Relaxed structures: amorphous SiO2/HfO2 with an oxide layer of 50% Al and 50% Pr

Each slab has the added oxide between SiO2 below and HfO2 above. Learned potentials melted, quenched and relaxed it. DFT then relaxed only its middle, for up to 12 steps.

A slab (Al4Hf24O108Pr4Si24), relaxed in r2SCAN:
164
Lattice="10.5 0 0 0 10.5 0 0 0 29" pbc="T T F"
O 6.974 1.133 5.198
O 1.548 0.157 5.422
O 4.211 0.313 5.378
O 9.504 0.503 5.388
O 8.792 3.213 5.387
Si 8.408 1.641 5.786
O 10.424 8.464 5.915
Si 5.689 0.572 6.048
O 9.564 5.928 6.036
Si 2.854 0.858 6.094
Si 0.152 10.073 6.081
O 3.076 2.492 6.169
Si 8.686 4.574 6.333
O 7.142 5.053 6.314
O 6.045 9.573 6.542
Si 9.586 7.378 6.813
O 4.683 4.481 6.931
O 8.088 7.968 6.912
O 5.433 1.809 7.085
Si 4.251 2.934 7.231
O 8.391 1.663 7.421
Si 5.97 5.375 7.378
O 5.741 6.997 7.457
Si 6.633 8.383 7.455
O 2.651 0.529 7.704
O 0.215 10.229 7.717
O 0.504 2.255 7.759
O 9.149 4.119 7.827
Si 9.465 2.589 8.223
Si 1.196 0.878 8.338
O 10.138 7.206 8.346
O 3.826 2.789 8.77
O 6.43 4.784 8.814
O 6.766 9.087 8.897
O 9.14 2.403 9.815
O 8.157 6.628 9.832
Si 9.771 6.699 9.793
O 5.035 0.218 9.944
O 1.203 0.771 9.963
Si 7.008 5.519 10.129
O 2.652 8.511 10.091
Si 3.648 3.386 10.262
O 2.701 4.723 10.273
O 0.121 5.403 10.34
Si 6.342 9.829 10.259
Al 3.835 9.621 10.622
O 10.224 7.931 10.719
O 5.791 6.234 10.883
O 7.858 4.463 10.952
O 2.825 2.363 11.141
Si 8.382 2.957 11.141
O 7.625 10.134 11.11
O 4.976 3.651 11.153
Si 1.488 5.206 11.24
Al 1.403 8.149 11.199
O 5.376 8.742 11.242
Si 1.951 1.071 11.415
O 7.076 2.21 11.725
O 2.929 10.408 11.88
O 1.857 6.583 11.973
Si 5.638 7.333 12.067
Si 5.865 3.06 12.414
O 9.398 3.112 12.37
O 1.287 4.159 12.498
Pr 8.925 8.884 12.463
O 0.914 1.501 12.588
O 0.969 8.847 12.77
O 4.311 7.091 12.942
O 7.042 7.356 12.889
Si 0.332 2.936 13.043
O 6.27 4.386 13.311
O 4.962 2.152 13.397
Hf 2.56 8.162 13.855
O 9.128 0.038 14.013
Pr 4.007 5.033 14.135
O 3.859 9.397 14.52
O 0.07 3.121 14.627
Pr 7.724 5.86 14.613
O 9.205 7.737 14.682
O 7.245 1.959 14.918
Al 5.503 1.858 15.057
Si 8.225 0.735 15.166
O 2.726 6.686 15.17
O 5.647 6.154 15.489
O 1.419 9.09 15.522
O 2.589 1.516 15.66
O 2.215 4.059 15.726
Hf 9.887 9.249 15.692
O 4.654 3.27 15.783
O 7.567 9.958 15.941
Si 0.567 3.862 15.995
O 9.466 0.984 16.23
O 10.451 5.321 16.166
Hf 3.191 10.187 16.183
O 5.081 0.597 16.26
Si 3.182 2.857 16.297
Pr 1.466 6.884 17.236
Hf 4.961 6.862 17.185
O 0.474 2.878 17.329
O 3.581 8.439 17.417
O 10.139 8.514 17.52
O 8.645 3.933 17.814
O 6.438 8.219 17.764
Hf 6.464 10.473 17.778
O 3.044 2.833 17.901
Hf 9.024 1.86 18.028
O 6.899 2.044 18.014
O 3.525 5.694 17.954
O 2.497 0.242 18.17
O 6.182 5.627 18.318
Al 1.583 1.779 18.463
O 8.312 10.49 18.632
O 0.115 0.876 18.934
Hf 6.869 3.833 19.137
O 1.162 5.402 19.068
O 5.046 10.424 19.111
Hf 3.452 9.319 19.345
Hf 10.063 9.453 19.322
Hf 3.081 4.301 19.367
Hf 9.88 4.573 19.41
Hf 6.899 7.194 19.454
O 1.465 8.506 19.703
O 4.944 3.477 19.778
O 8.261 5.595 19.763
O 1.573 2.917 19.869
O 8.644 2.866 19.93
O 4.922 7.793 19.878
O 8.565 8.186 19.894
O 3.233 4.224 21.498
O 6.744 4.222 21.501
O 10.241 4.224 21.501
O 3.237 9.472 21.493
O 6.745 9.472 21.495
O 10.239 9.472 21.494
O 3.235 1.695 21.693
O 6.741 1.694 21.69
O 10.237 1.696 21.695
O 3.239 6.944 21.693
O 6.737 6.942 21.689
O 10.236 6.943 21.694
Hf 1.487 2.811 21.984
Hf 4.988 2.808 21.977
Hf 8.489 2.812 21.982
Hf 1.487 8.058 21.975
Hf 4.989 8.059 21.978
Hf 8.488 8.06 21.976
Hf 3.236 0.219 23.08
Hf 6.74 0.223 23.08
Hf 10.237 0.22 23.081
Hf 3.236 5.472 23.085
Hf 6.737 5.475 23.084
Hf 10.237 5.473 23.087
O 4.984 4.177 23.449
O 1.49 9.423 23.45
O 4.989 9.427 23.448
O 1.486 1.366 23.511
O 4.988 1.368 23.503
O 8.487 1.37 23.509
O 1.489 4.176 23.461
O 8.492 4.178 23.459
O 1.486 6.62 23.508
O 4.989 6.62 23.511
O 8.484 6.621 23.508
O 8.491 9.426 23.451

A slab (Al4Hf24O108Pr4Si24), relaxed in r2SCAN:
164
Lattice="10.5 0 0 0 10.5 0 0 0 29" pbc="T T F"
O 3.003 5.303 5.235
O 2.218 7.992 5.269
O 0.328 6.162 5.468
O 0.389 10.054 5.505
O 3.007 0.001 5.798
O 3.948 2.685 5.789
Si 1.937 6.441 5.773
O 8.006 0.011 5.926
O 5.602 4.932 6.015
O 9.13 8.247 5.994
Si 1.809 9.397 6.03
Si 4.059 4.326 6.081
O 8.254 5.712 6.233
Si 9.542 6.713 6.346
Si 9.46 9.825 6.289
Si 3.913 1.186 6.508
O 5.473 0.71 6.663
Si 6.841 5.403 7.013
Si 6.946 0.243 7.17
O 2.064 6.485 7.398
O 3.537 4.511 7.562
O 1.465 8.93 7.593
O 6.519 6.773 7.836
O 9.767 10.467 7.779
O 10.076 6.903 7.873
O 3.166 1.264 7.953
O 6.835 9.361 8.04
O 7.665 1.368 8.121
O 7.048 4.171 8.068
Si 1.074 7.456 8.234
Si 9.141 1.09 8.795
Si 6.793 7.977 8.895
O 10.055 2.446 9.031
Si 2.632 0.278 9.094
Si 3.388 4.311 9.143
O 3.688 9.578 9.142
O 2.104 3.392 9.503
O 4.741 3.513 9.486
Si 6.347 3.735 9.536
O 1.115 7.454 9.828
O 8.103 7.707 9.815
O 3.385 5.781 9.869
Si 0.551 3.316 10.026
O 0.209 4.936 10.038
O 5.586 8.03 9.951
O 8.972 0.327 10.195
O 1.577 0.507 10.164
O 6.769 2.325 10.247
Si 4.556 9.145 10.448
O 6.619 5 10.509
Si 0.608 6.267 10.855
O 5.259 0.001 10.978
Si 3.401 6.545 11.322
Si 6.142 1.358 11.438
Si 8.41 7.559 11.418
O 3.536 8.234 11.381
O 0.337 2.86 11.527
O 9.804 6.74 11.675
Si 8.802 0.082 11.779
O 1.89 6.204 11.897
Si 6.24 5.538 12.009
O 4.682 6.014 12.108
O 8.614 9.008 12.053
O 7.437 0.819 12.243
O 7.231 6.806 12.215
O 5.185 2.24 12.332
O 10.065 0.584 12.634
Si 0.325 2.052 12.953
O 6.464 4.402 13.092
O 1.8 1.588 13.358
Pr 2.158 9.738 13.458
Si 5.458 3.205 13.669
O 10.051 2.889 14.058
O 4.001 3.679 14.099
O 0.642 8.4 14.367
O 3.832 0.157 14.653
O 6.288 2.375 14.753
O 3.649 7.836 14.799
Pr 0.014 6.212 14.973
Pr 2.913 2.22 15.383
Al 4.35 9.243 15.53
Pr 8.308 2.561 15.627
O 8.975 7.989 15.573
Al 3.689 6.305 15.681
Al 10.382 9.332 15.682
O 2.113 5.465 15.754
O 5.239 5.542 15.842
O 6.037 9.56 15.768
O 1.419 10.443 15.786
O 8.965 4.84 15.864
Al 7.701 9.091 15.935
O 8.928 10.477 15.917
O 3.851 9.239 17.308
O 3.733 1.199 17.549
O 7.214 3.846 17.514
O 3.622 3.868 17.499
O 0.193 6.442 17.539
O 0.147 9.13 17.52
O 0.323 3.899 17.605
O 3.652 6.534 17.562
O 7.303 1.204 17.672
Hf 5.563 5.148 17.729
O 7.267 6.403 17.741
O 7.416 9.173 17.725
O 0.207 1.192 17.796
Hf 8.961 5.133 17.843
Hf 1.955 10.413 17.812
Hf 1.955 5.109 17.893
Hf 5.577 10.402 17.921
Hf 9.057 10.454 18.156
Hf 3.72 2.57 19.144
Hf 0.243 7.744 19.132
Hf 3.766 7.791 19.126
Hf 0.274 2.618 19.214
Hf 7.191 2.595 19.192
Hf 7.29 7.736 19.215
O 2.031 8.917 19.192
O 5.449 3.678 19.321
O 8.965 3.689 19.329
O 5.488 8.953 19.299
O 2.024 3.706 19.468
O 9.078 8.944 19.528
O 2.039 1.144 19.57
O 5.489 1.139 19.574
O 1.976 6.408 19.57
O 5.44 6.427 19.555
O 9.038 6.426 19.603
O 8.955 1.216 19.703
O 0.242 2.308 21.296
O 3.744 2.305 21.299
O 7.241 2.306 21.295
O 0.251 7.553 21.279
O 3.744 7.553 21.282
O 7.248 7.556 21.281
O 0.246 5.026 21.48
O 3.748 5.024 21.482
O 7.246 5.027 21.474
O 0.247 10.28 21.484
O 3.746 10.278 21.486
O 7.245 10.28 21.49
Hf 1.996 0.894 21.778
Hf 5.495 0.895 21.782
Hf 8.996 0.895 21.779
Hf 1.998 6.141 21.762
Hf 5.496 6.143 21.761
Hf 8.996 6.144 21.76
Hf 0.244 3.56 22.878
Hf 3.746 3.559 22.88
Hf 7.245 3.562 22.875
Hf 0.248 8.803 22.867
Hf 3.745 8.802 22.87
Hf 7.247 8.804 22.871
O 1.996 7.505 23.238
O 5.499 7.51 23.233
O 8.999 7.511 23.233
O 1.991 2.26 23.252
O 5.497 2.263 23.256
O 8.994 2.265 23.251
O 1.996 4.703 23.296
O 5.497 4.708 23.296
O 8.993 4.709 23.294
O 1.996 9.947 23.299
O 5.492 9.951 23.305
O 8.999 9.951 23.3

A slab (Al4Hf24O108Pr4Si24), relaxed in r2SCAN:
164
Lattice="10.5 0 0 0 10.5 0 0 0 29" pbc="T T F"
O 7.656 1.917 5.44
O 2.867 2.865 5.405
O 5.545 3.432 5.372
O 0.218 3.483 5.367
O 0.972 0.906 5.503
O 0.403 8.743 5.56
O 8.999 10.304 5.56
O 10.279 6.094 5.677
O 8.203 4.44 5.776
Si 1.363 2.436 5.894
Si 7.058 3.302 5.988
Si 9.795 4.607 6.127
O 2.228 7.192 6.09
Si 0.024 10.211 6.082
Si 7.805 0.562 6.305
Si 4.264 2.882 6.251
Si 0.621 7.326 6.3
O 6.435 10.212 6.301
O 4.045 9.175 6.55
O 4.459 1.349 6.78
Si 3.308 7.849 7.099
Si 5.028 10.358 7.083
O 4.31 6.599 7.389
O 1.403 2.57 7.515
O 4.238 3.925 7.508
O 6.815 3.069 7.559
O 10.083 4.404 7.739
O 0.079 10.281 7.719
O 8.265 0.832 7.85
O 2.075 5.135 7.92
O 0.199 7.421 7.885
Si 3.682 5.298 8.142
Si 1.043 3.939 8.315
O 2.537 8.238 8.487
O 7.486 5.368 8.737
O 5.268 10.115 8.662
Si 9.358 0.05 8.771
Si 7.239 3.751 8.978
Si 1.127 7.744 9.167
O 6.498 7.807 9.174
O 8.079 9.696 9.507
Si 6.444 9.385 9.628
O 8.537 3.169 9.718
O 4.096 5.407 9.704
O 10.025 1.049 9.842
O 0.726 3.491 9.84
Si 7.336 6.584 9.783
O 5.993 3.593 10.023
O 0.107 8.852 9.951
O 1.399 6.576 10.189
Si 9.929 2.582 10.307
O 8.708 7.004 10.601
Si 5.19 4.793 10.771
O 6.409 5.948 11.005
Si 9.675 8.283 11.173
O 5.931 9.472 11.195
O 9.958 2.579 11.893
O 4.406 4.644 12.115
Pr 2.579 6.226 12.104
O 8.698 9.162 12.054
O 3.981 7.941 12.215
O 0.26 7.712 12.292
Si 5.044 9.066 12.54
Pr 7.792 6.29 13.05
O 4.386 10.406 13.197
O 8.766 4.395 13.347
Si 9.362 2.904 13.359
O 8.14 1.854 13.71
O 6.049 8.522 13.811
Si 0.184 8.085 13.926
O 3.719 2.267 14.023
Pr 8.176 9.755 14.185
O 2.79 4.971 14.274
O 0.038 2.666 14.422
O 1.431 7.188 14.389
O 9.221 7.545 14.373
O 0.198 9.653 14.353
Si 4.395 0.838 14.532
O 6.276 5.969 14.733
Si 3.441 3.62 14.873
O 5.926 1.017 15.021
Al 7.397 1.904 15.3
Al 2.257 6.172 15.5
Pr 0.984 1.12 15.628
O 3.46 0.244 15.741
O 4.728 3.926 15.847
Hf 5.718 7.644 15.768
O 3.752 7.033 15.95
O 2.349 3.234 16.015
Al 6.273 4.741 15.967
O 8.438 0.679 16.053
O 7.471 3.443 16.175
O 7.485 8.323 16.343
O 1.636 5.941 17.157
O 6.476 5.988 17.234
O 10.091 1.895 17.634
O 4.688 1.834 17.727
O 4.893 8.661 17.656
O 9.865 8.831 17.699
O 2.187 8.943 17.675
O 2.192 1.552 17.769
Hf 3.33 3.404 17.785
O 9.318 5.408 17.783
Hf 8.68 0.005 17.948
Hf 8.65 3.429 18.019
Hf 3.257 7.204 18.002
Hf 8.317 7.32 18.015
Hf 3.517 10.49 17.951
O 4.068 5.301 18.078
O 7.644 1.637 18.54
O 7.35 9.38 18.79
O 1.752 3.743 19.037
O 6.965 3.892 19.031
Hf 0.545 5.482 19.028
Hf 5.721 5.463 19.224
Hf 0.766 8.875 19.235
Hf 0.834 1.803 19.266
Hf 5.867 1.978 19.301
Al 5.825 8.677 19.417
O 1.79 7.067 19.453
O 6.964 7.077 19.453
O 1.999 0.03 19.59
O 4.868 0.009 19.598
O 9.912 0.152 19.647
O 9.77 7.157 19.64
O 4.55 3.519 19.724
O 9.817 3.588 19.674
O 4.515 7.276 19.711
O 0.493 1.86 21.343
O 5.742 1.859 21.341
O 0.494 5.361 21.344
O 5.744 5.361 21.344
O 0.494 8.859 21.343
O 5.744 8.859 21.344
O 3.215 1.858 21.538
O 8.465 1.857 21.537
O 3.215 5.356 21.538
O 8.466 5.356 21.539
O 3.216 8.855 21.539
O 8.465 8.857 21.539
Hf 4.329 0.107 21.826
Hf 9.579 0.107 21.826
Hf 4.329 3.606 21.826
Hf 9.581 3.606 21.827
Hf 4.33 7.106 21.828
Hf 9.58 7.108 21.827
Hf 1.743 1.855 22.927
Hf 6.992 1.855 22.927
Hf 1.743 5.355 22.929
Hf 6.994 5.355 22.928
Hf 1.744 8.854 22.928
Hf 6.993 8.855 22.927
O 0.448 0.109 23.3
O 2.889 0.105 23.349
O 5.697 0.11 23.3
O 8.139 0.105 23.349
O 0.447 3.609 23.301
O 5.698 3.609 23.299
O 0.447 7.11 23.303
O 5.697 7.109 23.302
O 2.889 3.605 23.352
O 8.139 3.605 23.351
O 2.888 7.103 23.351
O 8.138 7.104 23.351

A slab (Al4Hf24O108Pr4Si24), relaxed in r2SCAN:
164
Lattice="10.5 0 0 0 10.5 0 0 0 29" pbc="T T F"
O 1.528 5.65 5.283
O 10.086 7.745 5.382
O 4.692 8.739 5.423
O 2.846 0.21 5.531
O 2.357 2.89 5.484
O 7.409 8.107 5.47
O 0.362 1.265 5.558
O 3.949 4.829 5.907
O 2.122 8.178 5.902
Si 1.901 1.433 6.046
Si 2.369 4.428 6.037
Si 0.961 7.053 5.964
O 8.904 10.155 5.952
Si 8.849 8.543 6.103
Si 3.306 9.261 6.13
O 8.444 2.309 6.183
O 6.804 4.389 6.196
Si 5.981 8.136 6.234
Si 9.491 1.085 6.403
Si 5.364 5.053 6.677
O 5.612 6.641 6.717
Si 8.04 3.655 7.007
O 9.398 4.539 7.258
O 1.598 4.3 7.493
O 0.579 6.617 7.481
O 6.166 9.104 7.541
O 1.927 1.31 7.679
O 8.875 8.168 7.677
O 3.611 9.394 7.729
O 9.86 1.13 7.99
Si 0.256 5.11 7.996
O 5.057 4.369 8.108
O 7.438 3.297 8.484
Si 4.966 9.235 8.62
Si 0.757 1.27 8.795
Si 8.236 8.042 9.127
Si 6.016 3.714 9.223
O 7.206 6.85 9.198
O 4.992 7.865 9.411
O 0.122 5.018 9.608
O 5.271 10.457 9.597
O 0.855 2.557 9.72
O 0.988 10.402 9.66
O 5.179 2.499 9.851
Si 5.805 6.691 10.24
O 8.694 8.91 10.32
O 6.146 4.903 10.361
Si 4.675 1.125 10.546
Si 0.369 3.776 10.668
O 3.099 0.853 10.761
O 4.315 6.385 11.05
Si 1.937 10.196 10.982
O 2.572 8.685 11.081
O 9.609 3.259 11.474
O 6.563 7.019 11.64
O 1.586 4.048 11.736
Si 3.439 7.525 11.905
O 5.277 1.151 12.015
O 1.005 0.065 12.254
O 7.915 1.395 12.518
Hf 5.876 5.103 12.59
O 2.391 6.461 12.584
Pr 9.178 9.722 12.583
O 4.073 4.337 12.713
O 8.208 5.118 12.742
Al 8.469 3.24 12.825
Si 2.533 4.854 12.869
O 4.458 8.304 12.885
Si 6.476 0.776 13.003
O 6.78 9.701 12.963
Al 6.271 8.007 13.096
O 6.677 3.432 13.516
O 8.13 7.737 13.459
Pr 1.151 2.101 13.687
Si 8.764 6.244 13.794
O 10.371 6.491 13.869
O 5.703 6.432 14.043
O 9.511 2.842 14.166
O 2.031 4.221 14.268
O 6.012 1.202 14.503
O 9.778 0.476 14.747
Si 6.357 2.716 15.006
O 2.611 1.503 15.317
O 8.244 5.889 15.276
O 2.716 6.688 15.271
Hf 0.803 7.073 15.539
O 1.189 9.103 15.493
Si 9.245 1.929 15.616
Hf 4.571 7.125 15.646
O 5.326 3.588 15.841
O 7.757 2.679 15.853
O 6.448 8.192 16.035
O 4.116 9.051 15.964
O 9.452 8.252 16.212
Al 10.125 9.893 16.221
Al 7.959 7.302 16.265
Hf 2.647 10.365 16.32
O 0.057 2.612 16.371
Pr 2.997 3.869 16.688
O 9.122 0.741 17.006
O 0.788 5.937 17.183
O 6.554 0.897 17.349
O 4.447 5.961 17.28
Hf 5.681 9.621 17.413
O 0.917 0 17.558
O 3.974 0.404 17.695
O 7.671 6.411 17.745
Pr 6.76 4.166 17.93
Hf 0.041 1.964 18.288
O 1.962 2.605 18.372
O 4.649 3.296 18.488
O 7.48 9.213 18.591
O 8.617 2.698 18.663
O 4.912 8.413 18.768
Hf 7.728 0.799 18.909
O 2.061 8.026 18.861
Hf 0.73 6.437 19.116
Hf 4.223 6.699 19.234
O 9.936 8.146 19.18
Hf 4.002 1.637 19.289
Hf 8.04 7.385 19.387
Hf 0.922 9.548 19.4
O 9.74 0.404 19.641
O 2.485 5.611 19.738
O 5.998 5.842 19.737
O 5.836 0.716 19.782
O 9.412 5.761 19.781
O 2.411 0.333 19.859
O 0.711 1.754 21.414
O 4.212 1.752 21.416
O 7.714 1.755 21.415
O 0.714 7.002 21.414
O 4.213 7.003 21.411
O 7.712 7.005 21.413
O 0.716 4.476 21.61
O 4.215 4.476 21.611
O 7.714 4.478 21.609
O 0.719 9.727 21.612
O 4.215 9.726 21.611
O 7.714 9.728 21.61
Hf 2.467 0.341 21.901
Hf 5.965 0.341 21.9
Hf 9.466 0.341 21.898
Hf 2.465 5.591 21.898
Hf 5.965 5.591 21.897
Hf 9.465 5.591 21.896
Hf 0.715 3.004 22.999
Hf 4.215 3.006 23
Hf 7.715 3.006 22.999
Hf 0.716 8.254 22.998
Hf 4.214 8.253 22.998
Hf 7.714 8.255 22.998
O 2.463 1.713 23.37
O 5.965 1.713 23.37
O 9.465 1.709 23.371
O 2.465 4.154 23.428
O 5.965 4.153 23.425
O 9.465 4.15 23.421
O 2.467 6.962 23.368
O 5.963 6.961 23.368
O 9.463 6.959 23.368
O 2.465 9.403 23.43
O 5.965 9.402 23.426
O 9.465 9.399 23.421

A slab (Al4Hf24O108Pr4Si24), relaxed in r2SCAN:
164
Lattice="10.5 0 0 0 10.5 0 0 0 29" pbc="T T F"
O 2.196 9.582 5.223
O 3.457 1.497 5.362
O 4.907 9.695 5.382
O 2.229 6.995 5.508
O 3.56 4.339 5.605
O 10.252 8.343 5.739
Si 3.481 10.419 5.793
Si 1.383 8.343 5.942
O 7.583 8.795 5.993
Si 3.714 2.834 6.292
Si 2.72 5.62 6.272
O 10.402 2.577 6.503
Si 6.082 9.27 6.458
O 9.355 0.16 6.578
O 1.267 4.969 6.593
Si 9.071 9.065 6.649
O 5.261 2.635 6.813
O 6.335 0.138 7.273
Si 0.986 3.529 7.267
O 5.471 8.047 7.322
Si 9.438 1.567 7.359
O 2.467 2.821 7.389
O 3.37 10.364 7.434
O 7.912 2.169 7.512
O 3.667 6.087 7.518
O 1.453 8.596 7.548
Si 6.341 1.71 7.629
O 9.073 8.654 8.238
Si 4.519 7.212 8.331
Si 2.511 9.425 8.452
O 0.241 3.894 8.64
O 10.253 1.353 8.753
O 9.43 6.233 8.979
O 3.45 8.221 9.042
O 5.854 1.677 9.147
Si 8.829 7.644 9.441
O 5.124 6.453 9.597
O 1.875 10.337 9.559
Si 10.3 5.059 9.721
O 7.277 7.702 9.797
Si 0.663 0.836 9.988
O 1.097 5.693 10.495
Si 5.573 1.6 10.706
O 1.369 2.08 10.742
Si 6.255 6.819 10.696
O 9.586 7.976 10.815
O 3.969 1.568 10.936
O 9.352 4.577 10.947
O 10.412 10.365 11.036
O 6.905 5.387 11.052
O 6.213 0.256 11.449
O 6.266 2.829 11.382
Si 2.621 1.841 11.789
Si 10.458 8.905 11.757
Si 8.223 5.168 11.972
Si 1.351 6.172 12.036
O 5.767 7.628 12.006
O 1.333 7.92 11.97
O 2.927 5.799 12.418
O 2.292 0.509 12.635
O 2.738 3.171 12.726
Pr 3.627 8.628 12.696
O 8.249 6.497 12.897
Si 6.478 0.105 13.045
Al 6.473 3.231 13.009
O 8.065 3.964 13.082
O 0.403 5.645 13.185
O 9.941 9.299 13.213
Si 3.494 4.489 13.33
O 5.063 4.159 13.41
O 7.459 9.402 13.495
O 5.051 10.296 13.732
O 6.921 1.576 13.757
Hf 6.693 7.339 14.083
O 4.587 7.06 14.193
Pr 1.123 0.541 14.645
Si 9.057 9.198 14.62
O 2.896 9.324 14.755
Pr 9.595 4.72 14.862
O 3.06 4.816 14.897
O 0.593 2.821 15.034
O 7.036 5.582 15.088
O 8.869 0.196 15.246
O 8.302 7.95 15.286
O 0.151 8.902 15.416
Al 7.586 1.386 15.465
Al 3.631 6.431 15.509
Hf 4.351 10.182 15.712
O 5.729 8.553 15.895
O 2.995 1.191 16.006
O 8.465 2.757 16.089
O 2.171 7.144 16.137
O 6.018 1.267 16.369
Si 0.756 7.783 16.436
Pr 2.177 3.232 16.587
Al 6.416 5.418 16.645
O 10.13 6.61 16.686
O 4.798 6.159 16.847
O 4.059 9.329 17.64
O 0.2 4.026 17.712
O 6.978 4.107 17.715
O 7.292 6.57 17.713
Hf 5.588 7.954 17.82
O 4.15 3.627 17.875
O 0.433 8.612 17.878
O 7.358 9.096 17.899
Hf 9.198 2.639 17.971
Hf 8.957 7.753 18.033
Hf 5.751 2.429 18.11
O 10.213 1.022 18.155
O 7.608 1.596 18.705
O 2.202 6.027 18.861
O 2.164 0.835 19.046
O 5.302 0.923 19.313
Hf 0.572 10.119 19.31
Hf 3.813 4.966 19.384
Hf 0.54 5.076 19.387
O 5.459 6.238 19.398
O 9.2 6.329 19.412
Hf 3.667 10.188 19.419
Hf 7.268 5.205 19.468
Hf 7.179 10.301 19.454
O 9.028 3.746 19.785
O 5.609 8.939 19.817
O 9.09 9.194 19.763
O 5.748 3.693 19.919
O 2.079 3.777 19.938
O 2.146 8.91 19.939
O 0.36 4.898 21.522
O 3.859 4.897 21.524
O 7.362 4.899 21.523
O 0.36 10.146 21.505
O 3.857 10.145 21.504
O 7.359 10.146 21.506
O 0.362 2.375 21.713
O 3.864 2.372 21.713
O 7.364 2.375 21.715
O 0.36 7.62 21.705
O 3.862 7.62 21.707
O 7.361 7.62 21.706
Hf 2.113 3.489 22.009
Hf 5.613 3.489 22.01
Hf 9.112 3.49 22.009
Hf 2.111 8.737 21.989
Hf 5.612 8.737 21.989
Hf 9.112 8.736 21.989
Hf 0.362 0.9 23.092
Hf 3.862 0.898 23.092
Hf 7.363 0.9 23.093
Hf 0.361 6.156 23.102
Hf 3.861 6.157 23.103
Hf 7.361 6.157 23.103
O 5.614 2.049 23.531
O 9.113 2.049 23.531
O 2.113 2.05 23.529
O 2.109 4.864 23.478
O 5.611 4.865 23.477
O 9.11 4.864 23.478
O 2.11 7.306 23.522
O 5.611 7.307 23.524
O 9.111 7.306 23.524
O 2.113 10.112 23.457
O 5.61 10.111 23.456
O 9.114 10.109 23.457

A slab (Al4Hf24O108Pr4Si24), relaxed in r2SCAN:
164
Lattice="10.5 0 0 0 10.5 0 0 0 29" pbc="T T F"
O 2.8 1.732 5.144
O 3.78 4.45 5.238
O 2.109 9.531 5.377
O 5.702 6.305 5.492
O 2.849 6.98 5.569
Si 3.501 2.99 5.927
Si 4.111 5.93 5.888
O 8.087 7.658 5.963
Si 2.239 0.499 6.075
Si 1.842 8.138 6.218
O 0.204 7.961 6.275
O 4.866 2.257 6.417
O 8.111 5.045 6.365
Si 7.133 6.383 6.365
O 0.777 1.049 6.502
O 9.102 10.183 6.48
Si 9.228 8.556 6.732
O 8.94 2.442 6.79
Si 9.775 1.052 7.089
O 2.535 3.349 7.191
O 3.264 0.193 7.356
Si 8.142 3.76 7.39
O 4.159 5.885 7.512
O 6.579 3.515 7.668
O 2.259 8.384 7.787
Si 5.511 2.351 7.891
O 6.653 6.576 7.907
O 4.837 8.443 7.921
O 8.918 8.432 8.323
Si 3.508 9.333 8.25
Si 5.133 6.892 8.355
O 6.283 1.079 8.537
O 9.939 0.973 8.709
Si 2.794 3.078 8.76
O 8.663 4.085 8.901
O 4.367 2.756 8.96
O 1.791 1.927 9.348
O 2.589 4.33 9.839
O 3.537 9.745 9.816
O 4.874 6.597 9.878
Si 8.524 8.475 9.861
Si 6.944 0.798 9.99
Si 0.317 1.582 9.954
O 7.811 9.931 10.111
Si 8.643 3.463 10.376
O 7.577 7.245 10.412
O 7.662 2.162 10.479
O 10.151 2.928 10.585
O 9.891 8.21 10.691
O 5.631 0.585 10.9
O 0.274 0.488 11.14
Si 4.434 10.03 11.145
Si 3.028 4.376 11.412
O 8.163 4.672 11.35
Al 4.897 6.951 11.535
O 4.358 3.494 11.685
Si 7.67 6.194 11.674
O 4.971 8.672 11.793
O 3.311 6.083 11.969
O 3.633 0.472 12.245
Si 9.969 7.854 12.272
O 1.881 3.962 12.45
O 6.224 6.163 12.423
O 0.792 6.993 12.576
Si 10.311 0.309 12.709
Al 4.61 2.071 12.702
O 8.74 6.865 12.709
O 9.073 1.364 12.987
O 9.753 9.281 12.993
Si 2.292 6.853 13.175
O 6.232 1.589 13.284
O 2.809 8.347 13.388
O 1.159 0.367 13.57
Al 2.72 10.1 13.604
Si 7.736 1.631 13.945
O 3.661 2.7 14.123
Al 2.333 3.954 14.144
O 2.347 5.772 14.38
O 7.81 3.019 14.818
O 3.954 10.457 14.794
O 7.897 0.404 15.03
Pr 6.503 5.092 15.336
Pr 5.976 9.564 15.302
O 1.435 3.683 15.618
O 5.256 7.271 15.733
Hf 4.009 1.719 15.944
O 1.958 0.955 16.066
O 1.148 8.013 16.156
O 4.937 3.659 16.302
O 5.716 0.981 16.501
O 8.415 5.688 16.501
Pr 0.569 5.804 16.517
Pr 8.042 1.84 16.956
Hf 1.317 9.706 17.024
Hf 1.214 2.436 17.218
O 10.306 0.877 17.434
Si 5.219 7.317 17.369
O 10.083 3.646 17.63
O 5.959 5.874 17.712
O 6.15 8.667 17.669
O 3.269 2.267 17.838
O 2.804 4.973 18.038
O 2.953 10.072 18.066
O 6.876 3.587 18.328
Hf 4.573 3.906 18.322
O 3.949 7.399 18.329
Hf 7.923 5.664 18.461
O 10.471 9.184 18.507
O 10.017 6.013 18.737
O 7.062 0.685 18.856
O 1.091 2.242 19.298
O 7.91 7.476 19.344
Hf 10.274 0.56 19.533
Hf 6.77 9.324 19.518
Hf 3.375 0.749 19.552
O 8.984 2.125 19.745
O 4.926 2.289 19.688
Hf 10.322 3.888 19.665
Hf 2.98 6.193 19.665
Hf 10.089 7.786 19.846
Hf 6.942 2.443 19.959
O 1.475 7.45 19.967
O 4.701 5.056 20.073
O 8.41 4.603 20.198
O 4.952 10.054 20.175
O 1.473 4.815 20.279
O 8.697 9.822 20.255
O 1.56 10.476 20.281
O 3.235 3.42 21.829
O 6.735 3.418 21.831
O 10.234 3.421 21.833
O 3.235 8.668 21.83
O 6.734 8.669 21.831
O 10.233 8.67 21.829
O 3.235 0.696 22.026
O 6.735 0.696 22.027
O 10.235 0.697 22.027
O 3.235 5.946 22.027
O 6.736 5.946 22.027
O 10.236 5.948 22.023
Hf 1.484 4.834 22.315
Hf 4.985 4.834 22.315
Hf 8.485 4.833 22.314
Hf 1.484 10.084 22.312
Hf 4.985 10.083 22.314
Hf 8.484 10.085 22.314
Hf 3.235 2.169 23.413
Hf 6.735 2.171 23.415
Hf 10.235 2.17 23.415
Hf 3.235 7.42 23.414
Hf 6.737 7.418 23.414
Hf 10.235 7.419 23.413
O 1.484 1.023 23.837
O 4.985 1.023 23.839
O 8.485 1.025 23.839
O 1.488 3.464 23.787
O 4.981 3.464 23.788
O 8.482 3.466 23.789
O 1.484 6.273 23.839
O 4.986 6.273 23.839
O 8.488 6.273 23.839
O 1.483 8.714 23.785
O 4.984 8.714 23.787
O 8.484 8.714 23.787
